Relaxed structures: amorphous Bi50Zr41Hf9 oxide

A learned potential made each cell by melting and quenching, and DFT then relaxed it at 0 K.

A cell of the glass, with its volume free (Bi18Hf3O63Zr15), relaxed in r2SCAN+rVV10:
99
Lattice="11.4531 0 0 0 11.4531 0 0 0 11.4531" pbc="T T T"
O 9.285 4.346 0.256
O 6.48 4.916 0.279
Bi 3.653 9.28 0.309
O 11.446 8.373 0.451
Zr 9.355 8.855 0.562
O 0.789 5.348 0.888
Zr 2.735 5.633 0.938
O 7.87 1.144 1.005
O 2.442 10.939 1.046
Zr 6.563 6.894 1.053
Zr 3.778 1.013 1.154
O 5.2 10.992 1.329
O 5.242 2.558 1.577
O 9.465 10.535 1.744
O 11.179 2.86 1.82
Bi 7.571 3.641 1.829
Zr 7.139 10.883 1.795
O 7.239 8.737 1.861
Zr 10.201 1.072 2.014
O 9.756 7.576 2.16
O 2.385 7.171 2.356
Zr 0.356 7.6 2.419
O 3.705 4.904 2.513
O 7.594 5.813 2.491
O 5.139 7.339 2.492
O 2.736 1.848 2.73
O 0.158 0.467 3.284
O 8.853 1.344 3.437
O 9.51 4.18 3.508
Bi 4.492 3.018 3.688
Bi 0.304 3.888 3.662
Zr 9.15 6.277 3.711
O 11.271 6.135 3.778
O 0.279 9.005 3.762
O 7.024 10.597 3.819
O 6.725 3.468 3.925
Hf 3.706 6.482 3.921
Zr 6.35 8.521 3.86
Bi 2.26 0.176 4.157
O 8.235 8.013 4.377
O 4.635 0.924 4.503
Bi 10.204 10.47 4.496
O 4.746 9.632 4.564
Bi 8.556 2.777 4.913
O 3.04 4.926 5.127
O 5.345 6.989 5.082
O 2.841 7.792 5.153
O 10.904 2.818 5.369
Hf 5.898 11.245 5.458
O 1.998 1.565 5.743
O 8.695 5.955 5.746
O 0.549 10.699 5.827
O 6.655 9.058 6.143
Bi 0.925 8.508 6.16
O 9.927 9.038 6.204
Zr 4.403 8.571 6.326
O 6.964 1.256 6.368
Hf 8.258 7.894 6.516
O 9.803 0.426 6.57
Zr 0.24 1.413 6.804
Bi 6.591 5.067 6.852
Bi 3.001 4.014 7.062
O 4.867 10.607 7.116
O 2.658 9.266 7.27
Bi 10.564 4.487 7.42
O 1.066 3.372 7.563
O 8.155 3.879 7.643
Zr 8.318 1.706 7.816
O 7.358 6.667 7.949
Zr 10.076 10.161 8.02
O 10.243 2.491 8.08
O 2.664 5.823 8.164
O 4.876 7.712 8.15
O 0.08 8.726 8.285
O 8.678 8.736 8.353
O 0.355 0.162 8.514
Bi 3.246 10.896 8.518
O 5.36 4.706 8.736
O 8.464 11.318 8.698
O 10.468 5.294 9.442
Zr 4.187 6.262 9.411
Bi 6.517 8.873 9.351
O 7.668 2.028 9.728
Bi 8.316 5.349 10.02
Bi 0.815 7.625 9.972
O 4.613 10.096 9.973
O 1.984 9.505 10.153
O 10.2 10.198 10.382
Bi 0.634 11.266 10.65
Zr 8.604 0.467 10.653
Bi 5.271 3.195 10.671
O 3.569 1.695 10.786
O 5.551 7.41 10.764
O 3.729 4.663 10.895
O 2.881 7.099 10.902
Bi 11.205 3.718 11.224
O 8.269 7.282 11.168
O 7.654 10.161 11.232
O 10.353 1.298 11.342

A cell of the glass, with its volume free (Bi18Hf3O63Zr15), relaxed in r2SCAN+rVV10:
99
Lattice="11.2899 0 0 0 11.2899 0 0 0 11.2899" pbc="T T T"
O 1.524 1.882 0.035
O 8.823 9.992 0.014
Zr 10.35 6.456 0.199
O 2.767 7.098 0.228
O 1.02 10.507 0.18
O 7.852 2.208 0.616
O 8.306 7.371 0.634
Bi 2.574 4.894 0.702
Zr 5.058 10.764 0.925
Hf 10.646 9.71 1.003
O 10.137 0.702 1.411
Bi 10.491 2.981 1.415
O 11.201 7.652 1.734
O 9.842 5.226 1.845
O 4.275 5.759 1.767
O 6.329 9.6 1.937
Bi 1.648 0.855 1.997
O 3.4 10.525 2.027
O 5.624 1.167 2.06
Bi 2.363 8.572 2.319
Bi 8.186 0.923 2.446
Bi 7.287 4.624 2.424
O 1.353 5.026 2.387
Zr 7.806 8.416 2.412
O 9.371 9.675 2.658
O 3.041 2.556 2.821
O 8.89 2.9 2.94
O 0.695 10.02 2.857
O 6.67 6.722 3.044
O 0.361 2.587 3.137
Zr 11.078 6.198 3.232
O 5.44 4.119 3.563
Zr 4.543 6.235 3.655
Zr 4.807 1.992 3.756
O 3.936 8.157 3.812
O 9.373 7.129 3.889
Zr 1.89 3.584 4.219
O 1.054 7.635 4.204
O 7.655 4.835 4.545
O 7.401 8.834 4.457
Bi 10.811 9.286 4.525
O 2.889 5.477 4.558
O 6.531 2.17 4.898
O 0.368 5.037 4.875
O 4.06 0.585 5.047
Bi 5.326 9.957 5.031
Zr 7.661 6.881 5.137
O 3.902 3.302 5.302
Bi 9.497 3.726 5.347
O 5.596 6.198 5.49
O 9.224 1.514 5.585
O 1.469 2.288 5.792
Hf 5.904 4.028 5.776
Zr 1.639 6.416 5.96
O 0.373 10.776 6.058
O 9.108 6.092 6.478
O 6.627 11.054 6.459
O 7.749 3.628 6.74
O 0.373 7.901 6.673
O 7.035 7.872 6.839
Zr 10.881 1.182 6.856
Zr 7.385 1.624 6.914
Zr 3.364 2.049 6.873
O 3.207 7.045 6.946
Bi 2.332 9.745 6.924
Bi 8.343 9.733 6.927
O 4.676 9.165 6.996
O 5.378 2.346 7.194
O 10.543 3.188 7.32
Hf 5.225 7.079 7.483
O 5.724 5.085 7.658
O 0.779 5.542 7.727
O 9.036 0.516 7.84
Zr 10.362 6.761 7.785
O 2.962 0.302 7.878
O 2.631 3.181 8.347
O 9.595 8.545 8.33
O 0.429 1.125 8.741
Bi 0.657 3.596 8.93
Bi 7.461 4.861 8.922
O 7.474 9.918 8.931
Bi 5.263 10.57 9.041
O 7.261 2.272 9.114
O 2.171 9.504 9.066
O 4.183 6.915 9.29
O 6.794 7.13 9.337
Bi 2.076 7.358 9.509
O 9.47 6.231 9.616
Zr 1.892 0.322 9.978
Zr 8.469 8.372 10.015
Bi 8.601 0.638 10.142
O 3.843 0.352 10.624
O 6.48 0.273 10.73
O 10.607 8.327 10.716
O 5.093 9.214 10.73
O 6.322 4.697 10.761
O 0.647 5.42 10.845
Bi 5.93 2.496 10.864
Bi 5.368 7.007 11.084

A cell of the glass, with its volume free (Bi18Hf4O63Zr14), relaxed in r2SCAN+rVV10:
99
Lattice="11.3781 0 0 0 11.3781 0 0 0 11.3781" pbc="T T T"
O 10.556 6.153 0.446
O 0.646 8.543 0.365
O 3.656 9.311 0.386
O 7.491 9.631 0.426
O 7.039 1.199 0.702
O 9.222 3.58 0.658
Bi 9.508 8.119 0.677
O 4.883 6.776 0.941
O 3.969 3.994 1.011
O 8.202 6.278 0.988
Zr 5.537 8.775 1.001
O 1.488 2.243 1.052
O 9.494 0.608 1.316
Zr 10.794 2.279 1.436
Hf 2.053 4.394 1.411
O 2.045 6.446 1.439
Zr 2.259 8.596 1.654
Hf 6.354 5.671 1.832
O 4.175 1.391 1.957
Hf 7.702 11.108 2.024
O 0.106 4.152 2.215
O 6.598 3.574 2.317
Zr 9.661 5.266 2.25
O 5.841 10.395 2.346
O 1.983 10.616 2.352
O 6.594 7.672 2.475
Zr 2.317 1.148 2.827
Zr 4.596 3.328 2.892
O 9.96 7.314 2.871
O 4.037 8.491 2.865
O 8.725 9.603 2.946
Bi 11.083 10.316 2.859
O 0.204 1.2 3.112
O 9.422 3.084 3.232
O 2.57 3.377 3.288
O 4.947 5.299 3.362
O 7.952 5.657 3.52
O 1.079 8.413 3.478
O 7.779 0.744 3.829
Zr 8.024 7.889 3.829
Zr 7.449 2.711 3.948
Bi 4.841 9.903 4.201
O 10.352 5.325 4.288
Bi 3.486 6.644 4.37
O 5.452 2.436 4.511
Bi 11.13 3.268 4.528
Zr 11.329 7.192 4.635
O 2.915 1.039 4.831
O 10.706 10.169 4.915
O 6.725 9.07 5
O 1.436 5.893 5.124
O 9.247 7.446 5.495
O 7.627 3.664 5.699
Hf 8.712 5.39 5.72
O 4.232 8.271 5.742
O 6.771 6.32 5.879
Bi 9.085 10.981 5.946
O 10.289 1.4 6.107
Bi 2.422 3.691 6.115
O 3.916 5.28 6.123
Bi 4.583 1.037 6.268
O 10.21 4.095 6.349
O 0.073 7.849 6.551
Zr 6.028 8.125 6.866
Bi 1.188 10.911 6.866
Bi 5.78 4.761 7.036
O 4.056 2.82 7.24
O 3.198 0.003 7.547
O 10.257 10.046 7.602
O 8.871 5.948 7.691
O 7.846 8.691 7.712
O 1.098 3.301 7.838
Bi 1.817 7.409 7.82
Zr 9.714 7.738 7.797
Bi 10.385 2.666 7.864
O 5.387 6.638 8.113
O 5.625 9.71 8.11
O 1.433 9.439 8.437
O 0.453 0.71 8.55
O 0.05 6.949 9.012
Bi 3.74 10.136 9.499
O 7.985 2.94 9.553
Zr 7.167 9.601 9.598
O 8.61 11.303 9.642
Bi 10.717 10.451 9.657
O 9.214 8.499 9.793
O 2.687 7.198 9.907
Bi 1.542 2.196 10
Bi 4.704 6.167 10.259
Bi 8.425 4.931 10.438
O 5.945 8.098 10.376
O 5.605 11.003 10.373
O 3.057 0.645 10.452
O 10.763 1.769 10.747
Zr 8.581 1.592 10.833
O 1.421 4.599 10.895
Zr 0.929 6.597 10.859
O 6.452 4.889 11.183
Bi 4.958 1.552 11.273

A cell of the glass, with its volume free (Bi18Hf3O63Zr15), relaxed in r2SCAN+rVV10:
99
Lattice="11.3247 0 0 0 11.3247 0 0 0 11.3247" pbc="T T T"
O 4.306 4.781 0.168
O 9.859 4.308 0.477
O 1.832 4 0.621
Zr 4.807 0.622 0.666
O 7.038 0.848 0.696
O 2.872 1.643 0.693
O 1.176 6.798 0.758
O 6.765 6.203 0.914
O 0.064 1.735 1.319
Bi 6.367 8.266 1.42
Zr 10.8 5.78 1.559
Bi 2.745 5.746 1.771
Bi 7.377 4.166 1.881
Zr 1.534 2.691 2.265
Bi 9.943 9.197 2.338
O 5.079 10.452 2.324
O 5.333 1.87 2.441
O 9.049 5.314 2.599
O 8.603 2.341 2.693
O 0.831 4.779 2.695
Bi 7.136 0.704 2.933
O 0.623 9.464 3.047
O 10.691 7.256 3.078
O 5.244 7.696 3.119
O 2.39 0.946 3.251
O 3.138 3.639 3.41
O 8.346 8.331 3.618
O 9.414 10.79 3.761
O 6.753 4.727 3.887
O 2.349 6.779 3.97
O 0.375 2.699 4.118
Bi 4.606 9.464 4.133
Bi 4.088 1.966 4.329
Bi 0.891 11.249 4.404
Bi 9.657 1.996 4.528
Bi 8.866 6.229 4.51
Zr 0.911 7.936 4.579
Bi 4.977 5.761 4.723
O 7.094 1.797 4.988
Bi 1.435 4.519 5.095
O 2.139 9.614 5.161
Zr 8.648 9.588 5.323
O 6.47 9.761 5.271
O 4.913 3.756 5.499
O 9.105 3.916 5.495
O 11.019 6.349 5.529
O 10.669 9.127 5.748
Zr 6.959 3.502 5.995
O 2.628 2.809 6.16
O 6.567 5.639 6.259
O 1.67 0.387 6.446
O 3.374 5.63 6.649
O 8.589 7.957 6.642
O 8.365 11.044 6.702
O 1.446 7.839 6.843
O 0.62 3.956 7.167
Bi 6.222 11.237 7.187
Zr 10.611 7.498 7.329
O 10.575 1.836 7.352
O 5.646 2.45 7.423
Hf 9.962 3.904 7.437
Zr 2.038 9.859 7.358
Hf 3.986 3.774 7.456
Bi 6.631 7.499 7.556
Zr 1.389 1.986 7.679
O 3.941 9.995 7.696
O 7.971 3.357 7.794
O 9.522 5.833 8.013
Zr 2.556 6.594 8.293
Bi 10.008 11.318 8.347
O 3.178 2.3 8.648
O 10.521 8.979 8.693
O 6.354 9.558 8.671
O 1.033 11.22 8.752
O 4.523 7.142 8.919
O 5.279 4.434 8.961
O 0.542 6.635 9.009
O 7.198 0.825 9.065
O 2.727 4.771 9.076
Zr 6.559 2.831 9.291
O 2.369 8.605 9.26
O 10.015 3.767 9.427
O 7.345 6.726 9.422
Zr 4.434 9.216 9.696
O 1.026 2.215 9.996
Zr 8.99 5.492 10.047
O 9.697 0.937 10.394
Bi 0.386 8.166 10.447
Zr 3.202 3.299 10.543
O 7.357 4.295 10.504
Zr 5.602 5.921 10.454
O 5.057 2.16 10.63
Bi 7.707 10.765 10.564
O 3.422 10.803 10.684
Bi 1.454 0.212 10.973
Hf 10.606 2.591 10.982
O 5.691 10.266 11.043
O 9.923 6.903 11.22
O 4.845 7.786 11.305

A cell of the glass, with its volume free (Bi18Hf3O63Zr15), relaxed in r2SCAN+rVV10:
99
Lattice="11.4055 0 0 0 11.4055 0 0 0 11.4055" pbc="T T T"
Bi 2.477 7.289 0.022
Zr 10.429 2.235 0.222
O 6.213 10.598 0.249
O 9.6 4.148 0.281
O 4.763 7.702 0.349
O 10.501 9.539 0.307
Bi 4.144 11.236 0.349
O 4.437 2.996 0.44
O 3.423 5.495 0.673
O 0.242 0.715 0.949
Zr 2.56 3.657 0.975
O 7.469 5.852 0.995
Bi 8.419 7.63 1.643
Bi 6.18 2.75 1.874
Bi 5.216 6.311 1.878
O 8.529 10.241 1.851
O 1.427 10.115 2.005
O 2.615 2.046 2.217
O 1.846 7.506 2.183
O 4.309 10.136 2.228
O 10.223 2.625 2.336
Zr 10.565 9.993 2.349
Hf 6.538 10.347 2.337
O 6.559 8.182 2.471
Bi 9.411 4.523 2.59
O 1.818 4.416 2.713
Zr 1.285 0.665 2.787
O 6.05 0.853 2.789
O 4.77 3.516 3.348
O 10.746 0.191 3.395
O 4.186 7.536 3.383
Hf 2.75 9.096 3.37
O 7.64 3.585 3.485
Bi 1.09 6.279 3.838
O 10.578 8.74 3.868
Zr 2.861 3.257 4.14
O 6.661 9.957 4.287
O 1.603 10.618 4.42
O 3.299 1.172 4.545
O 1.016 2.008 4.538
O 10.489 4.238 4.513
O 6.854 6.326 4.539
Zr 5.714 8.108 4.64
Bi 10.22 2.008 4.715
O 2.684 5.313 4.918
O 1.73 8.126 4.894
O 4.157 9.617 5.041
Bi 5.161 0.335 5.122
Bi 6.384 4.272 5.14
Zr 0.108 9.422 5.708
Bi 8.916 7.505 5.783
Zr 1.881 0.524 6.069
O 11.198 0.188 6.173
O 3.414 3.329 6.185
O 4.617 7.101 6.258
O 6.979 8.344 6.342
O 9.412 9.514 6.444
O 8.072 3.77 6.488
O 5.781 2.089 6.661
Bi 10.08 4.753 6.686
O 11.125 7.601 6.744
O 10.691 2.771 6.888
Zr 3.204 5.384 6.907
O 3.778 0.267 7.021
O 1.512 10.048 7.041
Bi 3.516 8.989 7.221
Bi 7.623 10.437 7.17
O 1.201 5.008 7.386
O 8.857 0.8 7.53
O 8.247 6.467 7.568
Zr 6.247 6.863 7.748
Zr 3.925 2.181 7.789
O 5.168 5.046 7.757
O 1.555 1.569 7.907
Hf 10.805 1.064 8.033
O 2.597 7.087 7.988
Bi 7.388 2.466 8.148
O 5.48 8.702 8.377
Zr 0.611 6.864 8.487
O 3.029 3.804 8.858
O 10.616 5.204 8.918
Zr 0.914 3.876 9.22
O 5.269 2.325 9.271
O 7.626 10.075 9.269
O 10.744 2.442 9.535
O 10.467 11.004 9.499
O 6.4 6.778 9.747
O 0.613 8.382 9.735
O 7.309 4.097 9.777
Bi 5.066 4.382 10.005
O 1.411 5.716 10.146
Bi 8.623 5.606 10.341
Zr 5.904 8.745 10.343
O 3.927 9.723 10.349
Bi 0.752 10.312 10.603
Zr 8.77 10.512 10.892
O 1.079 3.154 11.192
O 8.831 1.027 11.336
O 7.865 8.54 11.267

A cell of the glass, with its volume free (Bi18Hf3O63Zr15), relaxed in r2SCAN+rVV10:
99
Lattice="11.3702 0 0 0 11.3702 0 0 0 11.3702" pbc="T T T"
O 0.71 8.172 0.048
Hf 2.449 0.565 0.098
O 0.255 1.326 0.226
O 2.635 2.58 0.367
Bi 0.71 3.481 0.504
O 7.146 4.861 0.586
Zr 10.204 7.445 0.635
Bi 6.113 7.971 0.694
O 9.359 3.258 0.808
Bi 6.126 2.919 1.013
O 2.883 6.711 0.976
O 7.158 0.986 1.231
Zr 2.397 8.756 1.31
Bi 9.424 1.158 1.401
O 4.339 9.175 1.381
O 4.003 0.549 1.468
O 8.213 7.181 1.506
O 1.687 10.73 1.712
O 10.418 5.745 1.792
Zr 5.71 10.953 1.884
Zr 8.466 5.091 2.084
O 10.44 8.538 2.398
O 6.592 9.164 2.551
O 1.243 2.789 2.799
O 7.356 3.507 2.833
O 2.091 8.275 3.248
Bi 2.441 0.453 3.404
Bi 3.054 4.098 3.351
O 9.762 1.862 3.466
Bi 8.464 8.337 3.465
O 5.765 0.657 3.583
Bi 10.95 3.73 3.904
O 8.249 6.115 3.902
Bi 0.408 7.249 3.893
O 1.474 5.298 4.071
Bi 4.709 7.193 4.312
O 3.855 10.353 4.367
Bi 7.748 2.22 4.645
O 4.216 5.211 4.926
O 3.396 2.683 4.95
O 1.294 10.949 5.154
O 9.121 3.841 5.446
Hf 5.337 0.022 5.465
O 6.525 4.022 5.539
O 7.258 10.769 5.47
O 6.405 7.48 5.63
O 0.267 3.246 5.839
O 0.878 8.201 5.838
O 3.474 7.697 5.862
O 9.151 8.371 5.861
Zr 2.643 9.603 5.911
Bi 7.856 5.578 5.987
O 5.786 1.783 6.399
Zr 4.661 3.697 6.368
Bi 1.728 1.721 6.585
Zr 7.328 9.187 6.641
O 5.233 9.692 6.68
Bi 10.669 9.686 6.817
O 3.638 0.23 6.874
O 8.534 1.711 6.96
Zr 9.996 3.169 7.278
Bi 0.994 6.266 7.309
O 11.076 1.391 7.571
O 2.828 3.411 7.571
O 10.455 5.309 7.551
O 5.322 5.503 7.566
Bi 4.766 7.588 7.932
O 2.445 9.476 7.916
O 8.807 9.871 7.985
Zr 6.981 1.992 8.17
O 11.255 7.949 8.203
O 8.105 3.849 8.259
O 5.198 3.13 8.419
O 6.76 8.436 8.525
O 6.602 0.095 8.783
Bi 9.116 7.126 8.83
Bi 4.399 10.753 8.785
O 2.236 7.033 9.139
O 11.352 10.401 9.138
Zr 5.932 4.852 9.449
Zr 11.023 0.987 9.549
O 1.725 1.364 9.466
Zr 3.237 2.859 9.548
O 10.306 3.009 9.47
Zr 1.274 8.942 9.528
O 7.602 5.857 9.712
Zr 7.995 10.242 9.837
O 4.887 6.66 10.025
O 4.128 1.068 10.149
O 1.813 4.405 10.076
O 9.146 0.404 10.346
O 7.006 2.968 10.286
Zr 8.821 4.162 10.289
O 10.021 5.917 10.493
Hf 3.069 5.917 10.606
O 9.099 8.563 10.555
O 4.367 4.272 10.658
O 2.602 9.993 10.697
O 6.559 9.904 11.285
